Relaxed crystal structures

YAgSe2 (P212121), relaxed in HSE06:
{"group": "P2_12_12_1", "cell": {"a": 4.248, "b": 6.848, "c": 13.768}, "sites": [["Ag", "4a", 0.0027, 0.2037, 0.3756], ["Y", "4a", 0.2324, 0.7071, 0.3721], ["Se", "4a", 0.2331, 0.5904, 0.7266], ["Se", "4a", 0.2367, 0.9879, 0.5266]]}

Y15Ag16GaSe32 (P1), relaxed in HSE06:
{"group": "P1", "cell": {"a": 10.905, "b": 15.309, "c": 10.918, "alpha": 106.55, "beta": 102.16, "gamma": 106.39}, "sites": [["Ag", "1a", 0.0866, 0.3756, 0.0853], ["Ag", "1a", 0.162, 0.8804, 0.9115], ["Ag", "1a", 0.2783, 0.6218, 0.031], ["Ag", "1a", 0.9527, 0.1295, 0.4604], ["Ag", "1a", 0.5715, 0.3758, 0.5756], ["Ag", "1a", 0.6595, 0.8746, 0.4092], ["Ag", "1a", 0.7868, 0.6211, 0.5343], ["Ag", "1a", 0.4546, 0.1258, 0.9587], ["Ag", "1a", 0.3258, 0.3798, 0.8312], ["Ag", "1a", 0.4065, 0.8783, 0.6641], ["Ag", "1a", 0.5376, 0.6266, 0.7847], ["Ag", "1a", 0.2026, 0.1232, 0.2053], ["Ag", "1a", 0.8322, 0.3758, 0.3386], ["Ag", "1a", 0.9104, 0.8761, 0.163], ["Ag", "1a", 0.0386, 0.6194, 0.2715], ["Ag", "1a", 0.7006, 0.1192, 0.7071], ["Ga", "1a", 0.8929, 0.3791, 0.7686], ["Y", "1a", 0.3519, 0.8734, 0.2182], ["Y", "1a", 0.0945, 0.6295, 0.7289], ["Y", "1a", 0.144, 0.1341, 0.7633], ["Y", "1a", 0.3871, 0.3729, 0.2693], ["Y", "1a", 0.8516, 0.874, 0.7168], ["Y", "1a", 0.5975, 0.6281, 0.2284], ["Y", "1a", 0.6526, 0.131, 0.2699], ["Y", "1a", 0.1349, 0.3733, 0.5193], ["Y", "1a", 0.6041, 0.8733, 0.9713], ["Y", "1a", 0.3469, 0.6305, 0.4803], ["Y", "1a", 0.405, 0.1323, 0.5184], ["Y", "1a", 0.6389, 0.372, 0.0147], ["Y", "1a", 0.1027, 0.8739, 0.4682], ["Y", "1a", 0.8453, 0.6264, 0.9751], ["Y", "1a", 0.8969, 0.1327, 0.0112], ["Se", "1a", 0.1209, 0.7294, 0.0038], ["Se", "1a", 0.9651, 0.2347, 0.8337], ["Se", "1a", 0.8617, 0.279, 0.5079], ["Se", "1a", 0.5261, 0.7722, 0.1435], ["Se", "1a", 0.8256, 0.5172, 0.7037], ["Se", "1a", 0.068, 0.0313, 0.9345], ["Se", "1a", 0.1428, 0.4679, 0.7926], ["Se", "1a", 0.4319, 0.9755, 0.0499], ["Se", "1a", 0.6233, 0.7261, 0.5046], ["Se", "1a", 0.4697, 0.2261, 0.3345], ["Se", "1a", 0.3627, 0.2765, 0.9925], ["Se", "1a", 0.0273, 0.7743, 0.6449], ["Se", "1a", 0.3256, 0.528, 0.2062], ["Se", "1a", 0.57, 0.027, 0.4375], ["Se", "1a", 0.6619, 0.4734, 0.2887], ["Se", "1a", 0.9285, 0.9749, 0.5449], ["Se", "1a", 0.3713, 0.7272, 0.7568], ["Se", "1a", 0.2244, 0.2297, 0.5869], ["Se", "1a", 0.1111, 0.2734, 0.2459], ["Se", "1a", 0.781, 0.7746, 0.8945], ["Se", "1a", 0.0742, 0.5283, 0.4538], ["Se", "1a", 0.3186, 0.0312, 0.6886], ["Se", "1a", 0.4089, 0.4759, 0.5423], ["Se", "1a", 0.6772, 0.9726, 0.7986], ["Se", "1a", 0.8747, 0.7241, 0.2527], ["Se", "1a", 0.7214, 0.2292, 0.0915], ["Se", "1a", 0.6378, 0.2826, 0.7414], ["Se", "1a", 0.2794, 0.7754, 0.3962], ["Se", "1a", 0.5726, 0.5264, 0.9529], ["Se", "1a", 0.8228, 0.0299, 0.188], ["Se", "1a", 0.913, 0.4689, 0.0242], ["Se", "1a", 0.1816, 0.9759, 0.3003]]}

Y15Ag16SbSe32 (P1), relaxed in HSE06:
{"group": "P1", "cell": {"a": 10.941, "b": 15.355, "c": 10.948, "alpha": 106.34, "beta": 102.4, "gamma": 106.28}, "sites": [["Ag", "1a", 0.0866, 0.3756, 0.0853], ["Ag", "1a", 0.1601, 0.8777, 0.9196], ["Ag", "1a", 0.2867, 0.6257, 0.0414], ["Ag", "1a", 0.9543, 0.1248, 0.4623], ["Ag", "1a", 0.5778, 0.3745, 0.5848], ["Ag", "1a", 0.6608, 0.8766, 0.4163], ["Ag", "1a", 0.7917, 0.6268, 0.532], ["Ag", "1a", 0.455, 0.1246, 0.9613], ["Ag", "1a", 0.3354, 0.3748, 0.8335], ["Ag", "1a", 0.4101, 0.8772, 0.6677], ["Ag", "1a", 0.5389, 0.6256, 0.7885], ["Ag", "1a", 0.206, 0.124, 0.2103], ["Ag", "1a", 0.8348, 0.3773, 0.333], ["Ag", "1a", 0.9109, 0.8767, 0.1667], ["Ag", "1a", 0.0388, 0.6253, 0.2874], ["Ag", "1a", 0.7045, 0.1255, 0.7125], ["Sb", "1a", 0.8963, 0.3788, 0.7717], ["Y", "1a", 0.3538, 0.8734, 0.2231], ["Y", "1a", 0.0979, 0.6306, 0.7337], ["Y", "1a", 0.149, 0.13, 0.7693], ["Y", "1a", 0.3896, 0.3728, 0.2747], ["Y", "1a", 0.8524, 0.8733, 0.7225], ["Y", "1a", 0.5969, 0.6287, 0.2328], ["Y", "1a", 0.6498, 0.1287, 0.2697], ["Y", "1a", 0.1398, 0.3729, 0.5222], ["Y", "1a", 0.6042, 0.8729, 0.9729], ["Y", "1a", 0.348, 0.6296, 0.4838], ["Y", "1a", 0.4012, 0.1295, 0.5208], ["Y", "1a", 0.6394, 0.3723, 0.0228], ["Y", "1a", 0.1032, 0.8734, 0.4721], ["Y", "1a", 0.8474, 0.6275, 0.9838], ["Y", "1a", 0.8995, 0.1297, 0.0187], ["Se", "1a", 0.1232, 0.7269, 0.0094], ["Se", "1a", 0.9721, 0.2265, 0.8428], ["Se", "1a", 0.8666, 0.2766, 0.4984], ["Se", "1a", 0.5302, 0.7746, 0.1497], ["Se", "1a", 0.8258, 0.526, 0.7084], ["Se", "1a", 0.0695, 0.0277, 0.9405], ["Se", "1a", 0.1625, 0.4748, 0.7964], ["Se", "1a", 0.4314, 0.9741, 0.0525], ["Se", "1a", 0.6234, 0.7272, 0.5085], ["Se", "1a", 0.4724, 0.2266, 0.3418], ["Se", "1a", 0.3639, 0.2747, 0.9998], ["Se", "1a", 0.0307, 0.7756, 0.6513], ["Se", "1a", 0.3258, 0.5272, 0.2102], ["Se", "1a", 0.5709, 0.0277, 0.4421], ["Se", "1a", 0.6626, 0.4746, 0.2959], ["Se", "1a", 0.9306, 0.9739, 0.5517], ["Se", "1a", 0.3736, 0.727, 0.7596], ["Se", "1a", 0.2218, 0.2271, 0.5914], ["Se", "1a", 0.1145, 0.2739, 0.2493], ["Se", "1a", 0.7814, 0.7741, 0.8997], ["Se", "1a", 0.0765, 0.5281, 0.4601], ["Se", "1a", 0.319, 0.0274, 0.6917], ["Se", "1a", 0.4132, 0.4756, 0.5463], ["Se", "1a", 0.6802, 0.9738, 0.8026], ["Se", "1a", 0.8733, 0.7265, 0.2588], ["Se", "1a", 0.7217, 0.2268, 0.0928], ["Se", "1a", 0.6118, 0.2751, 0.7496], ["Se", "1a", 0.2808, 0.7753, 0.4005], ["Se", "1a", 0.5747, 0.527, 0.9593], ["Se", "1a", 0.821, 0.0278, 0.1917], ["Se", "1a", 0.9138, 0.4742, 0.0456], ["Se", "1a", 0.1812, 0.9743, 0.3024]]}

Y15Ag16SbSe32 (P1), relaxed in PBEsol:
{"group": "P1", "cell": {"a": 10.725, "b": 15.127, "c": 10.738, "alpha": 105.76, "beta": 103.86, "gamma": 105.69}, "sites": [["Ag", "1a", 0.0866, 0.3756, 0.0853], ["Ag", "1a", 0.1619, 0.8775, 0.9176], ["Ag", "1a", 0.2949, 0.641, 0.0486], ["Ag", "1a", 0.9622, 0.1399, 0.4672], ["Ag", "1a", 0.5755, 0.3748, 0.5814], ["Ag", "1a", 0.6624, 0.8767, 0.4155], ["Ag", "1a", 0.7978, 0.6417, 0.5418], ["Ag", "1a", 0.4623, 0.1397, 0.966], ["Ag", "1a", 0.3323, 0.3756, 0.8331], ["Ag", "1a", 0.4112, 0.8772, 0.667], ["Ag", "1a", 0.5462, 0.6407, 0.7971], ["Ag", "1a", 0.2136, 0.1391, 0.2154], ["Ag", "1a", 0.8323, 0.3771, 0.3318], ["Ag", "1a", 0.9128, 0.8766, 0.1658], ["Ag", "1a", 0.047, 0.6409, 0.2964], ["Ag", "1a", 0.7087, 0.1378, 0.7156], ["Sb", "1a", 0.8973, 0.3882, 0.7839], ["Y", "1a", 0.3632, 0.8833, 0.2192], ["Y", "1a", 0.0925, 0.6357, 0.7394], ["Y", "1a", 0.1588, 0.135, 0.7657], ["Y", "1a", 0.3892, 0.383, 0.2857], ["Y", "1a", 0.8624, 0.8833, 0.7192], ["Y", "1a", 0.5923, 0.6337, 0.239], ["Y", "1a", 0.6596, 0.1338, 0.266], ["Y", "1a", 0.1405, 0.3833, 0.5337], ["Y", "1a", 0.6139, 0.8827, 0.9698], ["Y", "1a", 0.343, 0.6348, 0.4899], ["Y", "1a", 0.4114, 0.1349, 0.5167], ["Y", "1a", 0.6393, 0.3824, 0.0342], ["Y", "1a", 0.1133, 0.8839, 0.4689], ["Y", "1a", 0.8425, 0.6325, 0.9898], ["Y", "1a", 0.9091, 0.1342, 0.0157], ["Se", "1a", 0.1212, 0.7343, 0.0176], ["Se", "1a", 0.9787, 0.233, 0.8388], ["Se", "1a", 0.8648, 0.2839, 0.5056], ["Se", "1a", 0.5401, 0.7823, 0.1474], ["Se", "1a", 0.8164, 0.5336, 0.7085], ["Se", "1a", 0.0846, 0.0343, 0.945], ["Se", "1a", 0.172, 0.485, 0.8109], ["Se", "1a", 0.4335, 0.9829, 0.0441], ["Se", "1a", 0.6218, 0.7346, 0.517], ["Se", "1a", 0.4816, 0.2343, 0.3377], ["Se", "1a", 0.3614, 0.2826, 1.0076], ["Se", "1a", 0.0413, 0.7838, 0.6484], ["Se", "1a", 0.3176, 0.5337, 0.2099], ["Se", "1a", 0.5851, 0.0339, 0.4453], ["Se", "1a", 0.6689, 0.4836, 0.3105], ["Se", "1a", 0.9329, 0.9828, 0.5438], ["Se", "1a", 0.3717, 0.7343, 0.768], ["Se", "1a", 0.2315, 0.2347, 0.5884], ["Se", "1a", 0.112, 0.2812, 0.2576], ["Se", "1a", 0.7912, 0.7819, 0.8974], ["Se", "1a", 0.0678, 0.5343, 0.4595], ["Se", "1a", 0.3344, 0.0345, 0.6957], ["Se", "1a", 0.4197, 0.485, 0.5604], ["Se", "1a", 0.6823, 0.982, 0.7948], ["Se", "1a", 0.872, 0.7341, 0.2674], ["Se", "1a", 0.7307, 0.2341, 0.0888], ["Se", "1a", 0.612, 0.2835, 0.7573], ["Se", "1a", 0.2911, 0.7835, 0.3983], ["Se", "1a", 0.5665, 0.5332, 0.9591], ["Se", "1a", 0.8351, 0.0339, 0.1963], ["Se", "1a", 0.9203, 0.4832, 0.0619], ["Se", "1a", 0.1835, 0.9833, 0.2943]]}

Y15Ag16GaSe32 (P1), relaxed in revTPSS:
{"group": "P1", "cell": {"a": 10.738, "b": 15.295, "c": 10.76, "alpha": 106.31, "beta": 102.49, "gamma": 106.01}, "sites": [["Ag", "1a", 0.0866, 0.3756, 0.0853], ["Ag", "1a", 0.1631, 0.8803, 0.9138], ["Ag", "1a", 0.2859, 0.6376, 0.0426], ["Ag", "1a", 0.9572, 0.1447, 0.4659], ["Ag", "1a", 0.5645, 0.3756, 0.5735], ["Ag", "1a", 0.6602, 0.8755, 0.4123], ["Ag", "1a", 0.7927, 0.6366, 0.546], ["Ag", "1a", 0.4578, 0.1413, 0.9648], ["Ag", "1a", 0.3216, 0.3802, 0.8308], ["Ag", "1a", 0.4047, 0.8793, 0.6685], ["Ag", "1a", 0.5454, 0.6423, 0.7963], ["Ag", "1a", 0.2068, 0.1383, 0.2113], ["Ag", "1a", 0.8288, 0.3756, 0.3364], ["Ag", "1a", 0.9095, 0.8758, 0.1659], ["Ag", "1a", 0.0473, 0.6341, 0.2798], ["Ag", "1a", 0.7007, 0.1319, 0.7145], ["Ga", "1a", 0.8932, 0.3913, 0.7833], ["Y", "1a", 0.3605, 0.8836, 0.2167], ["Y", "1a", 0.0879, 0.6354, 0.7373], ["Y", "1a", 0.1504, 0.1403, 0.7616], ["Y", "1a", 0.3846, 0.3829, 0.2828], ["Y", "1a", 0.8603, 0.8838, 0.7154], ["Y", "1a", 0.5916, 0.6339, 0.2377], ["Y", "1a", 0.6617, 0.1375, 0.2692], ["Y", "1a", 0.1327, 0.3836, 0.5316], ["Y", "1a", 0.6128, 0.8829, 0.9706], ["Y", "1a", 0.3408, 0.637, 0.4899], ["Y", "1a", 0.4121, 0.1383, 0.5165], ["Y", "1a", 0.6347, 0.3812, 0.0267], ["Y", "1a", 0.111, 0.8842, 0.467], ["Y", "1a", 0.8387, 0.632, 0.9837], ["Y", "1a", 0.9051, 0.1379, 0.0095], ["Se", "1a", 0.1183, 0.737, 0.0158], ["Se", "1a", 0.9684, 0.242, 0.8321], ["Se", "1a", 0.857, 0.2875, 0.5158], ["Se", "1a", 0.5359, 0.7801, 0.1444], ["Se", "1a", 0.8159, 0.5239, 0.7065], ["Se", "1a", 0.0801, 0.037, 0.9386], ["Se", "1a", 0.1483, 0.4785, 0.8083], ["Se", "1a", 0.4345, 0.9854, 0.0451], ["Se", "1a", 0.6209, 0.7342, 0.5166], ["Se", "1a", 0.4757, 0.2338, 0.3308], ["Se", "1a", 0.356, 0.2848, 1.0021], ["Se", "1a", 0.037, 0.7822, 0.6448], ["Se", "1a", 0.3164, 0.5344, 0.2099], ["Se", "1a", 0.5812, 0.0334, 0.4419], ["Se", "1a", 0.6655, 0.4829, 0.3044], ["Se", "1a", 0.93, 0.9845, 0.5399], ["Se", "1a", 0.369, 0.7352, 0.7697], ["Se", "1a", 0.2305, 0.2378, 0.5845], ["Se", "1a", 0.1054, 0.2809, 0.2554], ["Se", "1a", 0.7914, 0.7823, 0.8948], ["Se", "1a", 0.0649, 0.5346, 0.4557], ["Se", "1a", 0.3294, 0.0382, 0.6933], ["Se", "1a", 0.4128, 0.4864, 0.5587], ["Se", "1a", 0.679, 0.9808, 0.7941], ["Se", "1a", 0.8732, 0.7312, 0.2647], ["Se", "1a", 0.7267, 0.2362, 0.0874], ["Se", "1a", 0.6342, 0.2911, 0.7499], ["Se", "1a", 0.2897, 0.7842, 0.3976], ["Se", "1a", 0.5625, 0.5325, 0.9559], ["Se", "1a", 0.8348, 0.0357, 0.1928], ["Se", "1a", 0.9158, 0.4781, 0.0393], ["Se", "1a", 0.1831, 0.9852, 0.2949]]}

Y15Ag16ScSe32 (P1), relaxed in HSE06:
{"group": "P1", "cell": {"a": 10.924, "b": 15.305, "c": 10.914, "alpha": 106.31, "beta": 102.33, "gamma": 106.26}, "sites": [["Ag", "1a", 0.0866, 0.3756, 0.0853], ["Ag", "1a", 0.161, 0.8767, 0.9187], ["Ag", "1a", 0.2861, 0.6232, 0.0384], ["Ag", "1a", 0.9532, 0.1262, 0.4647], ["Ag", "1a", 0.5813, 0.3744, 0.5813], ["Ag", "1a", 0.6598, 0.874, 0.4183], ["Ag", "1a", 0.7882, 0.6214, 0.5402], ["Ag", "1a", 0.4545, 0.1246, 0.9646], ["Ag", "1a", 0.3306, 0.3768, 0.8357], ["Ag", "1a", 0.4091, 0.8756, 0.6693], ["Ag", "1a", 0.538, 0.6245, 0.7895], ["Ag", "1a", 0.2014, 0.124, 0.2139], ["Ag", "1a", 0.8327, 0.3746, 0.3404], ["Ag", "1a", 0.91, 0.875, 0.1694], ["Ag", "1a", 0.0381, 0.6204, 0.2838], ["Ag", "1a", 0.7054, 0.123, 0.7119], ["Sc", "1a", 0.8874, 0.3732, 0.7772], ["Y", "1a", 0.3524, 0.8717, 0.2242], ["Y", "1a", 0.0959, 0.6267, 0.7365], ["Y", "1a", 0.1474, 0.1295, 0.7702], ["Y", "1a", 0.3867, 0.3716, 0.2767], ["Y", "1a", 0.8523, 0.8722, 0.7236], ["Y", "1a", 0.5975, 0.6273, 0.2358], ["Y", "1a", 0.6509, 0.1284, 0.2733], ["Y", "1a", 0.1343, 0.3716, 0.5281], ["Y", "1a", 0.6036, 0.8724, 0.9751], ["Y", "1a", 0.3467, 0.6276, 0.4869], ["Y", "1a", 0.4015, 0.1287, 0.5227], ["Y", "1a", 0.6379, 0.3711, 0.0236], ["Y", "1a", 0.1025, 0.8716, 0.4742], ["Y", "1a", 0.8459, 0.6258, 0.9831], ["Y", "1a", 0.8987, 0.13, 0.0187], ["Se", "1a", 0.1219, 0.7262, 0.0113], ["Se", "1a", 0.9695, 0.2306, 0.8402], ["Se", "1a", 0.8597, 0.2757, 0.5097], ["Se", "1a", 0.5296, 0.7731, 0.1514], ["Se", "1a", 0.8267, 0.5203, 0.7117], ["Se", "1a", 0.0687, 0.028, 0.9425], ["Se", "1a", 0.1511, 0.4691, 0.8001], ["Se", "1a", 0.4309, 0.9737, 0.0547], ["Se", "1a", 0.6229, 0.7247, 0.5118], ["Se", "1a", 0.4694, 0.2243, 0.3411], ["Se", "1a", 0.3621, 0.2744, 0.9999], ["Se", "1a", 0.0287, 0.7728, 0.652], ["Se", "1a", 0.3257, 0.5269, 0.2126], ["Se", "1a", 0.5695, 0.0256, 0.4435], ["Se", "1a", 0.6612, 0.4722, 0.2971], ["Se", "1a", 0.9294, 0.9732, 0.5523], ["Se", "1a", 0.3721, 0.7257, 0.7628], ["Se", "1a", 0.222, 0.2265, 0.5928], ["Se", "1a", 0.1105, 0.2743, 0.2514], ["Se", "1a", 0.7805, 0.7735, 0.9014], ["Se", "1a", 0.0743, 0.5262, 0.4615], ["Se", "1a", 0.319, 0.0274, 0.6942], ["Se", "1a", 0.4096, 0.4725, 0.5493], ["Se", "1a", 0.6791, 0.9732, 0.8035], ["Se", "1a", 0.8739, 0.7237, 0.26], ["Se", "1a", 0.7216, 0.2268, 0.0956], ["Se", "1a", 0.6223, 0.2768, 0.7493], ["Se", "1a", 0.2796, 0.7733, 0.402], ["Se", "1a", 0.574, 0.5259, 0.9608], ["Se", "1a", 0.8215, 0.0277, 0.1935], ["Se", "1a", 0.9109, 0.4695, 0.0382], ["Se", "1a", 0.1806, 0.9736, 0.3048]]}

LuY15Ag16Se32 (P1), relaxed in HSE06:
{"group": "P1", "cell": {"a": 10.937, "b": 15.331, "c": 10.935, "alpha": 106.25, "beta": 102.47, "gamma": 106.23}, "sites": [["Ag", "1a", 0.0866, 0.3756, 0.0853], ["Ag", "1a", 0.1619, 0.8759, 0.918], ["Ag", "1a", 0.2889, 0.6242, 0.0389], ["Ag", "1a", 0.9561, 0.1252, 0.4634], ["Ag", "1a", 0.5845, 0.3751, 0.5835], ["Ag", "1a", 0.6615, 0.875, 0.4178], ["Ag", "1a", 0.7896, 0.6238, 0.5392], ["Ag", "1a", 0.4565, 0.1247, 0.9634], ["Ag", "1a", 0.3346, 0.3759, 0.8351], ["Ag", "1a", 0.4113, 0.8756, 0.6682], ["Ag", "1a", 0.5396, 0.6247, 0.7892], ["Ag", "1a", 0.2055, 0.1244, 0.2131], ["Ag", "1a", 0.8351, 0.3752, 0.3366], ["Ag", "1a", 0.9117, 0.8753, 0.1681], ["Ag", "1a", 0.0396, 0.6235, 0.2876], ["Ag", "1a", 0.7066, 0.1238, 0.7122], ["Lu", "1a", 0.8894, 0.3726, 0.7761], ["Y", "1a", 0.3543, 0.8721, 0.2236], ["Y", "1a", 0.0981, 0.6276, 0.7355], ["Y", "1a", 0.1504, 0.1285, 0.77], ["Y", "1a", 0.389, 0.3721, 0.2762], ["Y", "1a", 0.8543, 0.8723, 0.7234], ["Y", "1a", 0.5986, 0.6277, 0.2353], ["Y", "1a", 0.6515, 0.128, 0.271], ["Y", "1a", 0.1384, 0.3721, 0.5267], ["Y", "1a", 0.6047, 0.8723, 0.9739], ["Y", "1a", 0.3484, 0.6279, 0.4856], ["Y", "1a", 0.4018, 0.1282, 0.5208], ["Y", "1a", 0.6395, 0.372, 0.0253], ["Y", "1a", 0.1044, 0.8721, 0.4736], ["Y", "1a", 0.8481, 0.6273, 0.9845], ["Y", "1a", 0.9007, 0.1286, 0.0195], ["Se", "1a", 0.1241, 0.7262, 0.0106], ["Se", "1a", 0.9725, 0.2276, 0.8419], ["Se", "1a", 0.8631, 0.2746, 0.5031], ["Se", "1a", 0.5314, 0.7738, 0.1512], ["Se", "1a", 0.8272, 0.5248, 0.7113], ["Se", "1a", 0.071, 0.0273, 0.9426], ["Se", "1a", 0.1601, 0.4721, 0.7985], ["Se", "1a", 0.432, 0.9735, 0.0535], ["Se", "1a", 0.6244, 0.7256, 0.5108], ["Se", "1a", 0.4725, 0.2255, 0.3422], ["Se", "1a", 0.3639, 0.2743, 1], ["Se", "1a", 0.0313, 0.7738, 0.6514], ["Se", "1a", 0.327, 0.5269, 0.2117], ["Se", "1a", 0.5713, 0.0264, 0.4428], ["Se", "1a", 0.6631, 0.473, 0.2974], ["Se", "1a", 0.9315, 0.9734, 0.5527], ["Se", "1a", 0.3741, 0.726, 0.7611], ["Se", "1a", 0.2234, 0.2262, 0.5928], ["Se", "1a", 0.1134, 0.2742, 0.2505], ["Se", "1a", 0.7818, 0.7739, 0.9012], ["Se", "1a", 0.0765, 0.5266, 0.4613], ["Se", "1a", 0.3212, 0.027, 0.6931], ["Se", "1a", 0.4126, 0.4732, 0.5481], ["Se", "1a", 0.6814, 0.9733, 0.8032], ["Se", "1a", 0.8747, 0.7254, 0.2603], ["Se", "1a", 0.7232, 0.2263, 0.0937], ["Se", "1a", 0.6174, 0.2749, 0.7498], ["Se", "1a", 0.2815, 0.7739, 0.4014], ["Se", "1a", 0.5765, 0.5265, 0.961], ["Se", "1a", 0.822, 0.0271, 0.1929], ["Se", "1a", 0.9131, 0.4722, 0.0447], ["Se", "1a", 0.1819, 0.9735, 0.3035]]}

Y15Ag16BiSe32 (P1), relaxed in HSE06:
{"group": "P1", "cell": {"a": 10.949, "b": 15.368, "c": 10.963, "alpha": 106.31, "beta": 102.48, "gamma": 106.25}, "sites": [["Ag", "1a", 0.0866, 0.3756, 0.0853], ["Ag", "1a", 0.1605, 0.8766, 0.918], ["Ag", "1a", 0.2891, 0.6256, 0.0396], ["Ag", "1a", 0.9562, 0.1233, 0.4604], ["Ag", "1a", 0.5804, 0.3749, 0.5846], ["Ag", "1a", 0.6619, 0.8767, 0.4154], ["Ag", "1a", 0.792, 0.6272, 0.5309], ["Ag", "1a", 0.4559, 0.1239, 0.9595], ["Ag", "1a", 0.3373, 0.3743, 0.8326], ["Ag", "1a", 0.4113, 0.8768, 0.6666], ["Ag", "1a", 0.5397, 0.625, 0.7871], ["Ag", "1a", 0.2082, 0.1236, 0.2088], ["Ag", "1a", 0.8361, 0.3773, 0.3302], ["Ag", "1a", 0.912, 0.8763, 0.1653], ["Ag", "1a", 0.0405, 0.6267, 0.289], ["Ag", "1a", 0.7044, 0.124, 0.7109], ["Bi", "1a", 0.8962, 0.3766, 0.7702], ["Y", "1a", 0.3547, 0.8728, 0.2215], ["Y", "1a", 0.0987, 0.6301, 0.7323], ["Y", "1a", 0.1508, 0.129, 0.7679], ["Y", "1a", 0.3906, 0.3726, 0.2732], ["Y", "1a", 0.8537, 0.8726, 0.7215], ["Y", "1a", 0.5979, 0.6284, 0.2316], ["Y", "1a", 0.6498, 0.1279, 0.267], ["Y", "1a", 0.1422, 0.3728, 0.521], ["Y", "1a", 0.6046, 0.872, 0.9711], ["Y", "1a", 0.349, 0.6293, 0.4823], ["Y", "1a", 0.4013, 0.1287, 0.5181], ["Y", "1a", 0.6401, 0.3723, 0.0227], ["Y", "1a", 0.1044, 0.8731, 0.4709], ["Y", "1a", 0.8488, 0.6278, 0.9834], ["Y", "1a", 0.9004, 0.1283, 0.0186], ["Se", "1a", 0.1245, 0.7262, 0.0082], ["Se", "1a", 0.9733, 0.2244, 0.8429], ["Se", "1a", 0.8682, 0.2746, 0.4926], ["Se", "1a", 0.5316, 0.7746, 0.1489], ["Se", "1a", 0.8252, 0.5296, 0.7072], ["Se", "1a", 0.0709, 0.0271, 0.9393], ["Se", "1a", 0.17, 0.4768, 0.7946], ["Se", "1a", 0.4316, 0.9733, 0.0506], ["Se", "1a", 0.6243, 0.7272, 0.5071], ["Se", "1a", 0.4743, 0.2269, 0.3413], ["Se", "1a", 0.3648, 0.2741, 0.9986], ["Se", "1a", 0.0325, 0.7756, 0.65], ["Se", "1a", 0.3268, 0.5269, 0.2088], ["Se", "1a", 0.5718, 0.0276, 0.4403], ["Se", "1a", 0.6634, 0.4744, 0.2946], ["Se", "1a", 0.9319, 0.9735, 0.5511], ["Se", "1a", 0.3746, 0.7266, 0.7576], ["Se", "1a", 0.223, 0.2265, 0.5904], ["Se", "1a", 0.1161, 0.2733, 0.248], ["Se", "1a", 0.7822, 0.774, 0.8989], ["Se", "1a", 0.0777, 0.5278, 0.4591], ["Se", "1a", 0.3206, 0.0271, 0.69], ["Se", "1a", 0.4147, 0.4754, 0.5443], ["Se", "1a", 0.6816, 0.9731, 0.8016], ["Se", "1a", 0.8741, 0.7269, 0.2581], ["Se", "1a", 0.7225, 0.2259, 0.0905], ["Se", "1a", 0.6105, 0.2737, 0.7486], ["Se", "1a", 0.2823, 0.7754, 0.3994], ["Se", "1a", 0.5765, 0.5269, 0.9586], ["Se", "1a", 0.8209, 0.0268, 0.1903], ["Se", "1a", 0.9145, 0.4751, 0.0494], ["Se", "1a", 0.182, 0.9737, 0.3006]]}

Y15Ag16InSe32 (P1), relaxed in HSE06:
{"group": "P1", "cell": {"a": 10.929, "b": 15.337, "c": 10.943, "alpha": 106.43, "beta": 102.32, "gamma": 106.31}, "sites": [["Ag", "1a", 0.0866, 0.3756, 0.0853], ["Ag", "1a", 0.1613, 0.8786, 0.9115], ["Ag", "1a", 0.2835, 0.6236, 0.0322], ["Ag", "1a", 0.9541, 0.1266, 0.4582], ["Ag", "1a", 0.5746, 0.3752, 0.5761], ["Ag", "1a", 0.6604, 0.8755, 0.41], ["Ag", "1a", 0.7879, 0.6237, 0.532], ["Ag", "1a", 0.4549, 0.1247, 0.9567], ["Ag", "1a", 0.3316, 0.3771, 0.8296], ["Ag", "1a", 0.4082, 0.8776, 0.6631], ["Ag", "1a", 0.5378, 0.6257, 0.7838], ["Ag", "1a", 0.205, 0.1228, 0.2045], ["Ag", "1a", 0.8337, 0.3761, 0.3326], ["Ag", "1a", 0.9109, 0.8759, 0.1614], ["Ag", "1a", 0.0392, 0.6229, 0.2776], ["Ag", "1a", 0.7, 0.1189, 0.7059], ["In", "1a", 0.894, 0.3761, 0.767], ["Y", "1a", 0.3526, 0.8728, 0.2172], ["Y", "1a", 0.0956, 0.629, 0.728], ["Y", "1a", 0.1467, 0.1317, 0.763], ["Y", "1a", 0.3882, 0.3727, 0.2688], ["Y", "1a", 0.8525, 0.873, 0.7167], ["Y", "1a", 0.5976, 0.628, 0.2278], ["Y", "1a", 0.6509, 0.1292, 0.2661], ["Y", "1a", 0.1385, 0.3732, 0.5181], ["Y", "1a", 0.6037, 0.8722, 0.9691], ["Y", "1a", 0.3474, 0.6298, 0.4788], ["Y", "1a", 0.403, 0.1304, 0.5155], ["Y", "1a", 0.6391, 0.3723, 0.0169], ["Y", "1a", 0.1031, 0.8734, 0.4673], ["Y", "1a", 0.8469, 0.6269, 0.9767], ["Y", "1a", 0.8978, 0.1303, 0.0125], ["Se", "1a", 0.1222, 0.7279, 0.0032], ["Se", "1a", 0.9674, 0.2301, 0.8353], ["Se", "1a", 0.8638, 0.2763, 0.4985], ["Se", "1a", 0.5283, 0.7732, 0.1441], ["Se", "1a", 0.8242, 0.5232, 0.7028], ["Se", "1a", 0.069, 0.0296, 0.9345], ["Se", "1a", 0.1571, 0.4722, 0.792], ["Se", "1a", 0.4312, 0.9742, 0.0478], ["Se", "1a", 0.6235, 0.7265, 0.5036], ["Se", "1a", 0.4713, 0.2262, 0.3349], ["Se", "1a", 0.3633, 0.2752, 0.9929], ["Se", "1a", 0.0295, 0.7747, 0.6448], ["Se", "1a", 0.3262, 0.5275, 0.2052], ["Se", "1a", 0.5701, 0.027, 0.4362], ["Se", "1a", 0.6623, 0.4736, 0.2893], ["Se", "1a", 0.9297, 0.9742, 0.5457], ["Se", "1a", 0.3723, 0.7268, 0.7547], ["Se", "1a", 0.2238, 0.228, 0.5861], ["Se", "1a", 0.113, 0.2727, 0.2449], ["Se", "1a", 0.781, 0.7742, 0.8943], ["Se", "1a", 0.0754, 0.5278, 0.4539], ["Se", "1a", 0.3194, 0.0296, 0.687], ["Se", "1a", 0.4112, 0.4756, 0.5409], ["Se", "1a", 0.6788, 0.9721, 0.7979], ["Se", "1a", 0.8741, 0.7254, 0.2531], ["Se", "1a", 0.7216, 0.2275, 0.0887], ["Se", "1a", 0.6262, 0.2783, 0.7421], ["Se", "1a", 0.2804, 0.7754, 0.3956], ["Se", "1a", 0.5747, 0.5266, 0.9534], ["Se", "1a", 0.8214, 0.0282, 0.1868], ["Se", "1a", 0.9138, 0.4717, 0.0344], ["Se", "1a", 0.1813, 0.9746, 0.2981]]}
